Relaxed structures: Pm-3m ZrIr3(100) on Fm-3m Cu(100)

2 cells of ZrIr3(100) on 5 of Cu(100), with [01-1] along [01-3]; the film is strained by +1.2% and +1.2% in the plane and −0.9% along its normal. The learned potential PET-MAD placed the film on the substrate, for up to three pairs of terminations. DFT then relaxed up to 6 Å on each side of the interface, with the rest of the substrate held and the rest of the film rigid, and the same atoms of each slab alone.

The interface (35 Cu, 18 Ir and 6 Zr atoms), relaxed in r2SCAN+rVV10:
59
Lattice="2.5239 5.0479 0 -5.0479 2.5239 0 0 0 35.84" pbc="T T F"
Cu -2.524 2.523 6.761
Cu 0 2.523 6.761
Cu -2.524 5.047 6.761
Cu 0 5.047 6.761
Cu -2.524 7.57 6.761
Cu -1.263 1.261 8.479
Cu -3.787 3.784 8.479
Cu -1.263 3.784 8.479
Cu 1.261 3.784 8.479
Cu -1.263 6.308 8.479
Cu 0.001 0.001 10.256
Cu -2.523 2.525 10.256
Cu 0.001 2.525 10.256
Cu -2.523 5.049 10.256
Cu 0.001 5.049 10.256
Cu -1.262 1.262 12.01
Cu -3.786 3.786 12.01
Cu -1.262 3.786 12.01
Cu 1.262 3.786 12.01
Cu -1.262 6.31 12.01
Cu -0.001 0 13.763
Cu -2.523 2.519 13.788
Cu 0.005 2.525 13.788
Cu -2.529 5.046 13.789
Cu -0.002 5.053 13.788
Cu -1.262 3.784 15.527
Cu -1.225 1.241 15.562
Cu -3.809 3.748 15.561
Cu 1.282 3.823 15.561
Cu -1.301 6.332 15.561
Cu -2.427 2.465 17.269
Cu 0.061 2.622 17.271
Cu -2.583 4.949 17.264
Cu -0.1 5.109 17.266
Cu 2.516 5.047 17.579
Ir -0.731 1.867 19.432
Ir -3.198 3.24 19.431
Ir 0.641 4.338 19.436
Ir -1.829 5.706 19.435
Ir -1.278 3.787 21.286
Ir 2.507 5.05 21.287
Zr 1.246 2.525 21.356
Zr -0.018 6.313 21.356
Ir -0.651 1.893 23.288
Ir -3.173 3.16 23.288
Ir 0.616 4.416 23.288
Ir -1.906 5.682 23.288
Zr 1.244 2.527 25.198
Ir -1.278 3.787 25.242
Ir 2.508 5.049 25.242
Zr -0.018 6.313 25.198
Ir -0.645 1.895 27.205
Ir -3.166 3.156 27.207
Ir 0.62 4.418 27.207
Ir -1.907 5.681 27.205
Zr 1.248 2.527 29.116
Ir -1.274 3.786 29.071
Ir 2.512 5.048 29.071
Zr -0.014 6.313 29.116

The strained slab of Pm-3m ZrIr3(100) alone (18 Ir and 6 Zr atoms), relaxed in r2SCAN+rVV10:
24
Lattice="2.5239 5.0479 0 -5.0479 2.5239 0 0 0 23.04" pbc="T T F"
Ir -0.652 1.895 6.685
Ir -3.176 3.157 6.685
Ir 0.61 4.419 6.685
Ir -1.914 5.681 6.685
Zr 1.241 2.526 8.542
Ir -1.283 3.788 8.541
Ir 2.503 5.05 8.541
Zr -0.021 6.312 8.542
Ir -0.652 1.895 10.507
Ir -3.176 3.157 10.507
Ir 0.61 4.419 10.507
Ir -1.914 5.681 10.507
Zr 1.239 2.527 12.418
Zr -0.023 6.313 12.418
Ir -1.283 3.787 12.463
Ir 2.503 5.049 12.463
Ir -0.65 1.895 14.426
Ir -3.171 3.156 14.428
Ir 0.615 4.418 14.428
Ir -1.912 5.681 14.426
Zr 1.243 2.527 16.336
Ir -1.279 3.786 16.291
Ir 2.507 5.048 16.291
Zr -0.019 6.313 16.336

The interface (35 Cu, 18 Ir and 6 Zr atoms), relaxed in r2SCAN+rVV10:
59
Lattice="2.5239 5.0479 0 -5.0479 2.5239 0 0 0 35.84" pbc="T T F"
Cu -2.524 2.523 6.707
Cu 0 2.523 6.707
Cu -2.524 5.047 6.707
Cu 0 5.047 6.707
Cu -2.524 7.57 6.707
Cu -1.263 1.261 8.425
Cu -3.787 3.784 8.425
Cu -1.263 3.784 8.425
Cu 1.261 3.784 8.425
Cu -1.263 6.308 8.425
Cu 0.001 0.001 10.203
Cu -2.523 2.525 10.203
Cu 0.001 2.525 10.203
Cu -2.523 5.049 10.203
Cu 0.001 5.049 10.203
Cu -1.262 1.262 11.957
Cu -3.786 3.786 11.957
Cu -1.262 3.786 11.957
Cu 1.262 3.786 11.957
Cu -1.262 6.31 11.957
Cu -0.002 2.532 13.729
Cu -2.532 5.045 13.727
Cu 0.008 5.051 13.728
Cu -2.521 7.564 13.726
Cu -2.523 2.523 13.776
Cu -1.221 1.204 15.493
Cu -3.821 3.839 15.493
Cu -1.208 3.826 15.493
Cu -1.32 6.274 15.493
Cu 1.262 3.788 15.582
Cu -2.518 2.52 16.989
Cu -4.941 2.495 17.381
Cu -0.096 2.555 17.362
Cu -2.563 4.947 17.374
Cu 0.021 5.15 17.368
Ir -1.276 5.091 19.55
Ir -0.017 1.294 19.55
Zr -2.538 2.567 19.58
Zr 1.245 3.816 19.562
Ir -0.649 3.212 21.456
Ir -3.189 4.452 21.458
Ir 0.635 5.719 21.457
Ir -1.905 6.96 21.458
Ir -0.015 1.3 23.435
Zr -2.539 2.561 23.429
Zr 1.246 3.824 23.435
Ir -1.277 5.085 23.435
Ir -0.646 3.192 25.36
Ir -3.17 4.456 25.361
Ir 0.616 5.718 25.361
Ir -1.909 6.978 25.36
Zr -2.537 2.564 27.308
Zr 1.249 3.826 27.308
Ir -0.015 1.299 27.351
Ir -1.277 5.085 27.351
Ir -0.642 3.19 29.158
Ir -3.168 4.454 29.157
Ir 0.618 5.716 29.157
Ir -1.904 6.976 29.158

The strained slab of Pm-3m ZrIr3(100) alone (18 Ir and 6 Zr atoms), relaxed in r2SCAN+rVV10:
24
Lattice="2.5239 5.0479 0 -5.0479 2.5239 0 0 0 23.04" pbc="T T F"
Zr -2.54 2.564 6.74
Zr 1.246 3.826 6.74
Ir -0.016 1.301 6.79
Ir -1.278 5.087 6.79
Ir -0.647 3.194 8.628
Ir -3.171 4.457 8.628
Ir 0.615 5.718 8.628
Ir -1.909 6.98 8.628
Ir -0.015 1.302 10.607
Zr -2.54 2.564 10.609
Zr 1.246 3.826 10.609
Ir -1.277 5.088 10.607
Ir -0.647 3.194 12.538
Ir -3.171 4.457 12.539
Ir 0.615 5.719 12.539
Ir -1.909 6.98 12.538
Ir -0.015 1.301 14.528
Zr -2.538 2.566 14.486
Zr 1.248 3.828 14.486
Ir -1.277 5.087 14.528
Ir -0.642 3.192 16.335
Ir -3.169 4.456 16.335
Ir 0.617 5.718 16.335
Ir -1.904 6.978 16.335
